Relaxed crystal structures

Rh2SbTe6 (P-31m), relaxed in r2SCAN+rVV10:
{"group": "P-31m", "cell": {"a": 7.084, "c": 5.439}, "sites": [["Rh", "2c", "1/3", "2/3", 0], ["Sb", "1a", 0, 0, 0], ["Te", "6k", 0.362, 0, 0.2628]]}

Rh2SbTe6 (Pbca), relaxed in r2SCAN+rVV10:
{"group": "Pbca", "cell": {"a": 6.467, "b": 6.512, "c": 22.034}, "sites": [["Sb", "4a", 0, 0, 0], ["Te", "8c", 0.9097, 0.4091, 0.0637], ["Te", "8c", 0.3716, 0.3717, 0.1381], ["Rh", "8c", 0.4949, 0.0068, 0.1784], ["Te", "8c", 0.8694, 0.1355, 0.2119]]}

Rh2SbTe6 (Pca21), no spin, relaxed in r2SCAN+rVV10:
{"group": "Pca2_1", "cell": {"a": 6.445, "b": 6.471, "c": 23.214}, "sites": [["Te", "4a", -0.0235, 0.6618, 0], ["Te", "4a", 0.3622, 0.7103, 0.0552], ["Te", "4a", 0.6626, 0.9347, 0.9092], ["Te", "4a", 0.2452, 0.1179, 0.1368], ["Te", "4a", 0.7621, 0.3933, 0.8441], ["Rh", "4a", -0.122, 0.2539, 0.1713], ["Rh", "4a", 1.1193, 0.2464, 0.804], ["Sb", "4a", 0.0069, 0.6227, 0.2019], ["Te", "4a", 1.0007, 0.8643, 0.7731]]}

Rh2SbTe6 (P-3m1), relaxed in r2SCAN+rVV10:
{"group": "P-3m1", "cell": {"a": 4.017, "c": 16.985}, "sites": [["Sb", "1a", 0, 0, 0], ["Te", "2d", "1/3", "2/3", 0.112], ["Te", "2d", "2/3", "1/3", 0.2698], ["Rh", "2c", 0, 0, 0.3449], ["Te", "2d", "1/3", "2/3", 0.4231]]}

Rh2SbTe6 (Pnnm), relaxed in r2SCAN+rVV10:
{"group": "Pnnm", "cell": {"a": 5.398, "b": 21.51, "c": 4.046}, "sites": [["Sb", "2a", 0, 0, 0], ["Rh", "4g", 0.9636, 0.1749, 0.5], ["Te", "4g", 0.6985, 0.0688, 0.5], ["Te", "4g", 0.2356, 0.1294, 0], ["Te", "4g", 0.6855, 0.216, 0]]}

Rh2SbTe6 (Pmn21), relaxed in r2SCAN+rVV10:
{"group": "Pmn2_1", "cell": {"a": 3.985, "b": 5.281, "c": 23.01}, "sites": [["Te", "2a", 0, 0.7327, 0.002], ["Rh", "2a", 0, 0.2581, 0.6819], ["Rh", "2a", 0, 0.2388, 0.3215], ["Te", "2a", 0, 0.511, 0.5826], ["Te", "2a", 0, 0.9964, 0.4255], ["Te", "2a", 0, 1.0313, 0.1418], ["Te", "2a", 0, 0.4805, 0.8617], ["Sb", "2a", 0, 0.453, 0.2186], ["Te", "2a", 0, 0.0502, 0.7846]]}

Rh2SbTe6 (Pm), relaxed in r2SCAN+rVV10:
{"group": "Pm", "cell": {"a": 5.319, "b": 4.041, "c": 22.239, "beta": 90.75}, "sites": [["Sb", "1a", 0.01, 0, 0.005], ["Te", "1b", 0.7117, 0.5, 0.073], ["Te", "1b", 0.3118, 0.5, 0.9382], ["Te", "1a", 0.2479, 0, 0.1357], ["Te", "1a", 0.7734, 0, 0.8805], ["Rh", "1b", 0.9626, 0.5, 0.1766], ["Rh", "1b", 0.0432, 0.5, 0.8349], ["Sb", "1a", 0.6858, 0, 0.2142], ["Te", "1a", 0.3194, 0, 0.796], ["Te", "1b", 0.4999, 0.5, 0.5056], ["Te", "1a", 0.768, 0, 0.5843], ["Te", "1a", 0.2319, 0, 0.4275], ["Te", "1b", 0.2489, 0.5, 0.6477], ["Te", "1b", 0.7454, 0.5, 0.3607], ["Rh", "1a", 0.5267, 0, 0.6903], ["Rh", "1a", 0.4671, 0, 0.3191], ["Te", "1b", 0.82, 0.5, 0.7279], ["Te", "1b", 0.1769, 0.5, 0.2828]]}

Rh2SbTe6 (P21), relaxed in r2SCAN+rVV10:
{"group": "P2_1", "cell": {"a": 6.472, "b": 6.424, "c": 44.795, "beta": 84.91}, "sites": [["Sb", "2a", 0.3633, 0.368, 0.0176], ["Sb", "2a", 0.1197, 0.8662, 0.0172], ["Rh", "2a", 0.4761, -0.0074, 0.0358], ["Rh", "2a", 0.9794, 0.4959, 0.0355], ["Te", "2a", 0.8448, 0.1188, 0.0539], ["Te", "2a", 0.5951, 0.6246, 0.0534], ["Te", "2a", 0.3236, 0.1159, 0.0904], ["Te", "2a", 0.0807, 0.6156, 0.0892], ["Rh", "2a", 0.9443, -0.0104, 0.1087], ["Te", "2a", 0.8141, 0.3657, 0.1268], ["Te", "2a", 0.5622, 0.8655, 0.1261], ["Te", "2a", 0.2917, 0.3571, 0.1627], ["Sb", "2a", 0.0458, 0.858, 0.1617], ["Rh", "2a", 0.4047, -0.0157, 0.1805], ["Rh", "2a", 0.9083, 0.4872, 0.1805], ["Te", "2a", 0.7721, 0.1087, 0.1989], ["Te", "2a", 0.5228, 0.6128, 0.1982], ["Te", "2a", 0.2496, 0.1017, 0.2353], ["Te", "2a", 0.0021, 0.6072, 0.2342], ["Rh", "2a", 0.8689, -0.0212, 0.2535], ["Te", "2a", 0.7404, 0.3543, 0.2719], ["Te", "2a", 0.4876, 0.8535, 0.2715], ["Te", "2a", 0.2276, 0.3471, 0.3057], ["Sb", "2a", -0.0311, 0.8497, 0.3072], ["Rh", "2a", 0.3306, -0.0163, 0.3256], ["Rh", "2a", 0.8474, 0.4698, 0.3251], ["Te", "2a", 0.6946, 0.1026, 0.3441], ["Te", "2a", 0.459, 0.6082, 0.3433], ["Te", "2a", 0.1385, 0.0653, 0.3791], ["Te", "2a", -0.0117, 0.4957, 0.3777], ["Te", "2a", 0.4902, 0.2152, 0.4171], ["Te", "2a", 0.504, 0.7192, 0.4169], ["Te", "2a", 0.8787, 0.2442, 0.4525], ["Te", "2a", 0.8865, 0.7453, 0.4527], ["Te", "2a", 0.2939, 0.2389, 0.4818], ["Te", "2a", 0.294, 0.739, 0.4818]]}

Rh2SbTe6 (R-3), no spin, relaxed in r2SCAN+rVV10:
{"group": "R-3", "cell": {"a": 7.066, "c": 16.381}, "sites": [["Sb", "3a", 0, 0, 0], ["Rh", "6c", 0, 0, 0.3342], ["Te", "18f", 0.3658, 0.0016, 0.0871]]}

Rh2SbTe6 (P-31c), no spin, relaxed in r2SCAN+rVV10:
{"group": "P-31c", "cell": {"a": 7.067, "c": 10.921}, "sites": [["Sb", "2c", "1/3", "2/3", 0.25], ["Rh", "2a", 0, 0, 0.25], ["Rh", "2d", "2/3", "1/3", 0.25], ["Te", "12i", 0.6983, 0.666, 0.3807]]}

Rh2SbTe6 (C2/m), no spin, relaxed in r2SCAN+rVV10:
{"group": "C2/m", "cell": {"a": 21.294, "b": 4.037, "c": 9.091, "beta": 142.69}, "sites": [["Sb", "2a", 0, 0, 0], ["Rh", "4i", 0.6696, 0, 0.0063], ["Te", "4i", 0.2099, 0, 0.2643], ["Te", "4i", 0.5287, 0, 0.2888], ["Te", "4i", 0.8564, 0, 0.2321]]}

Rh2SbTe6 (R-3), relaxed in r2SCAN+rVV10:
{"group": "R-3", "cell": {"a": 7.066, "c": 16.381}, "sites": [["Sb", "3a", 0, 0, 0], ["Rh", "6c", 0, 0, 0.3342], ["Te", "18f", 0.3658, 0.0016, 0.0871]]}

Rh2SbTe6 (R-3), relaxed in r2SCAN:
{"group": "R-3", "cell": {"a": 7.09, "c": 16.761}, "sites": [["Sb", "3a", 0, 0, 0], ["Rh", "6c", 0, 0, 0.334], ["Te", "18f", 0.3656, 0.0012, 0.0851]]}

Rh2SbTe6 (P-31m), relaxed in r2SCAN:
{"group": "P-31m", "cell": {"a": 7.085, "c": 5.644}, "sites": [["Rh", "2c", "1/3", "2/3", 0], ["Sb", "1a", 0, 0, 0], ["Te", "6k", 0.3621, 0, 0.2538]]}

Rh2SbTe6 (R-3), relaxed in r2SCAN+rVV10:
{"group": "R-3", "cell": {"a": 7.066, "c": 32.846}, "sites": [["Rh", "6c", 0, 0, 0.0823], ["Rh", "6c", 0, 0, 0.2508], ["Sb", "6c", 0, 0, 0.4151], ["Te", "18f", -0.0006, 0.3665, 0.6282], ["Te", "18f", -0.0004, 0.6396, 0.5411]]}
